Relaxed surfaces of CoSiAl (Aea2)

Miller indices refer to the conventional cell with roughly a = 7.9 Å, b = 7.9 Å, c = 10.0 Å. A slab's termination, or an adsorbate's site, needn't be the most stable one. Unless it was free, the lattice is the bulk crystal's, which may come from another functional.

A (011) slab (16 Al, 16 Co and 16 Si atoms), relaxed in r2SCAN with the first 21 atoms held:
48
Lattice="6.4156 0 0 0 7.8935 0 0 0 25.4277" pbc="T T F"
Al 3.908 7.522 10.532
Al 0.746 5.689 10.662
Co 2.481 1.514 10.82
Co 6.244 0 10.948
Co 5.679 3.947 11.39
Co 3.027 5.461 11.517
Si 4.785 1.822 11.685
Si 1.657 3.595 11.857
Si 1.824 7.542 12.07
Si 5.18 6.071 12.188
Al 2.766 1.742 13.24
Al 6.089 0.371 13.315
Al 6.35 4.318 13.647
Al 3.187 6.152 13.777
Co 4.922 2.432 13.935
Co 2.27 3.947 14.063
Co 1.705 0 14.505
Co 5.469 6.379 14.632
Si 0.811 2.125 14.8
Si 4.098 0.352 14.972
Si 4.265 4.299 15.185
Al 4.347 1.681 7.046
Al 1.145 0.371 7.15
Al 1.484 4.323 7.392
Al 4.774 6.159 7.501
Co 0.023 2.427 7.806
Co 3.837 3.905 7.925
Co 3.236 7.867 8.295
Co 0.62 6.339 8.431
Si 2.331 2.138 8.484
Si 5.611 0.301 8.731
Si 5.833 4.335 8.92
Si 2.772 5.743 9.054
Al 0.329 2.204 10.123
Al 3.639 3.565 10.211
Si 1.205 5.77 15.304
Al 5.192 2.187 16.348
Al 2.105 3.584 16.448
Al 2.38 7.595 16.743
Al 5.619 5.652 16.901
Co 0.936 1.57 17.066
Co 4.676 7.882 17.191
Co 4.152 3.923 17.569
Co 1.463 5.513 17.664
Si 3.204 1.798 17.883
Si 0.069 3.583 18.04
Si 0.309 7.526 18.061
Si 3.571 6.03 18.178

A (122) slab (32 Al, 32 Co and 32 Si atoms), relaxed in r2SCAN with the first 39 atoms held:
96
Lattice="6.4156 0 0 1.5326 16.9718 0 0 0 26.8772" pbc="T T F"
Si 5.798 13.869 11.175
Al 2.766 2.575 11.325
Co 7.002 16.007 11.424
Co 6.244 9.139 11.451
Al 6.74 11.492 11.495
Si 2.738 15.193 11.824
Co 1.705 0.491 11.862
Si 5.18 6.989 11.935
Co 2.481 10.595 11.888
Al 3.648 12.739 12.067
Co 4.922 2.962 12.225
Si 4.098 0.647 12.425
Si 1.824 8.4 12.365
Al 6.35 4.822 12.649
Si 4.785 10.563 12.805
Si 0.811 2.359 12.916
Co 2.27 4.324 12.899
Co 5.679 12.648 13.311
Al 7.161 14.535 13.273
Al 3.187 6.48 13.443
Si 1.657 12.149 13.616
Al 6.089 8.615 13.789
Al 3.908 16.289 13.825
Co 3.027 14.01 13.985
Si 4.265 4.24 14.072
Al 2.766 9.918 14.222
Co 5.469 6.378 14.322
Co 6.244 16.481 14.348
Al 5.208 1.863 14.392
Si 1.206 5.564 14.722
Co 0.948 0.965 14.785
Co 1.705 7.833 14.76
Si 5.18 14.331 14.833
Al 2.115 3.11 14.965
Co 4.922 10.305 15.122
Si 4.098 7.989 15.323
Si 1.824 15.742 15.263
Al 6.35 12.165 15.547
Si 3.253 0.934 15.702
Al 0.917 0 7.441
Co 7.393 15.1 7.567
Si 3.165 14.551 7.689
Al 3.94 1.646 8.011
Al 1.364 11.005 8.005
Al 4.256 12.119 8.103
Si 5.477 14.271 8.247
Co 4.648 16.338 8.269
Co 6.298 1.829 8.668
Al 0.382 4.228 8.672
Si 2.887 7.909 8.907
Co 3.425 10.141 8.896
Si 6.821 16.715 9.022
Co 2.477 3.255 9.089
Al 3.566 5.456 9.087
Co 6.443 12.558 9.309
Si 5.656 10.256 9.403
Si 1.882 1.08 9.453
Co 1.353 9.384 9.713
Al 1.512 14.427 9.713
Si 4.754 3.289 9.812
Si 2.47 11.962 10.007
Co 3.862 13.933 9.984
Al 7.063 7.196 10.174
Co 5.652 5.311 10.457
Al 4.751 16.131 10.553
Si 1.662 4.877 10.735
Al 6.08 1.305 10.913
Al 3.945 8.988 10.909
Co 3.03 6.75 11.097
Si 7.111 9.728 15.813
Co 2.259 11.66 15.849
Co 4.136 3.015 16.242
Al 5.683 4.891 16.176
Al 3.215 13.822 16.365
Si 6.49 2.491 16.532
Al 6.095 15.941 16.692
Co 1.575 4.377 16.863
Al 2.476 6.817 16.861
Si 4.306 11.623 16.967
Al 1.229 0.277 17.103
Co 4.857 6.831 17.169
Co 5.46 13.722 17.181
Al 5.114 9.247 17.403
Co 0.787 8.27 17.469
Si 7.569 13.039 17.461
Al 2.424 9.947 17.61
Co 1.731 15.208 17.628
Si 3.761 4.87 17.754
Co 3.432 0.669 17.95
Si 2.572 2.738 18.044
Si 6.818 6.171 18.108
Si 4.08 15.377 18.183
Co 0.631 1.946 18.626
Si 5.606 0.127 18.662
Al 4.876 2.579 18.713
Al 0.68 4.13 19.342

A (113) slab (32 Al, 32 Co and 32 Si atoms), relaxed in r2SCAN with the first 35 atoms held:
96
Lattice="10.1719 0 0 3.0456 10.7558 0 0 0 25.1396" pbc="T T F"
Al 9.222 4.711 10.503
Si 9.96 7.167 10.551
Si 8.983 2.151 10.808
Al 11.01 9.512 10.751
Al 4.109 0.16 11.182
Si 6.511 8.434 11.24
Co 7.201 3.754 11.375
Co 8.724 9.132 11.375
Si 5.237 2.515 11.473
Al 6.208 5.919 11.453
Co 4.819 10.235 11.459
Al 0.949 1.6 12.114
Co 4.353 4.579 12.117
Si 2.956 8.967 12.091
Co 9.097 0.304 12.202
Co 10.62 5.682 12.202
Si 1.979 3.951 12.348
Al 2.738 6.401 12.362
Al 7.336 1.831 12.777
Si 8.286 5.241 12.793
Al 9.435 7.591 13.049
Si 10.057 10.078 13.026
Co 5.181 0.759 13.223
Co 7.071 7.358 13.236
Si 2.868 0.469 13.434
Al 5.175 8.769 13.386
Al 3.918 2.814 13.635
Si 4.937 6.209 13.691
Si 9.591 1.737 14.124
Al 10.234 4.218 14.065
Co 1.631 2.434 14.259
Co 7.899 3.537 14.342
Co 3.154 7.812 14.259
Al 12.333 9.978 14.336
Si 11.363 6.574 14.357
Si 8.853 7.877 6.999
Al 8.424 4.215 7.203
Si 7.695 1.737 7.288
Al 10.377 9.948 7.337
Al 3.022 0.603 7.596
Co 6.225 3.443 7.594
Co 7.963 9.821 7.609
Al 4.922 5.631 7.742
Si 3.969 3.367 7.8
Si 5.87 8.923 8.022
Al 11.238 6.961 8.201
Al 10.238 1.898 8.417
Si 10.671 4.465 8.398
Co 2.661 5.043 8.547
Co 8.932 6.147 8.529
Si 12.416 9.2 8.635
Co 4.126 10.445 8.606
Co 8.406 0.502 9.172
Co 4.489 1.628 9.241
Si 6.971 4.935 9.176
Co 5.994 7.01 9.333
Al 8.036 8.23 9.3
Si 9.044 10.615 9.441
Al 6.791 2.336 9.517
Si 2.136 1.193 9.884
Al 4.259 8.511 9.916
Si 3.947 5.997 10.12
Al 3.289 3.512 10.201
Co 12.28 7.457 10.334
Co 0.928 3.278 10.364
Co 10.446 8.668 14.899
Si 6.057 2.263 14.996
Al 7.079 5.64 14.978
Co 5.087 4.346 15.051
Co 6.545 9.696 15.073
Al 8.799 10.422 15.216
Si 8.114 7.961 15.277
Al 3.43 5.95 15.703
Si 4.281 9.123 15.791
Al 2.269 0.82 15.894
Si 3.013 3.394 15.911
Co 11.427 4.947 16.025
Co 10.038 0.391 16.22
Co 10.497 2.759 16.399
Si 9.137 4.622 16.376
Al 8.217 2.149 16.465
Al 10.179 7.072 16.635
Si 10.899 10.316 16.593
Co 12.24 8.566 16.668
Co 6.161 1.089 17.004
Co 7.867 6.412 16.965
Si 5.647 5.823 17.094
Al 6.357 8.336 17.177
Si 7.275 10.702 17.236
Al 5.296 3.304 17.323
Co 4.129 7.504 17.421
Co 3.323 1.962 17.702
Si 2.152 6.44 17.764
Si 1.098 1.372 18.035
Al 1.902 3.891 18.093
Al 3.495 9.721 18.184
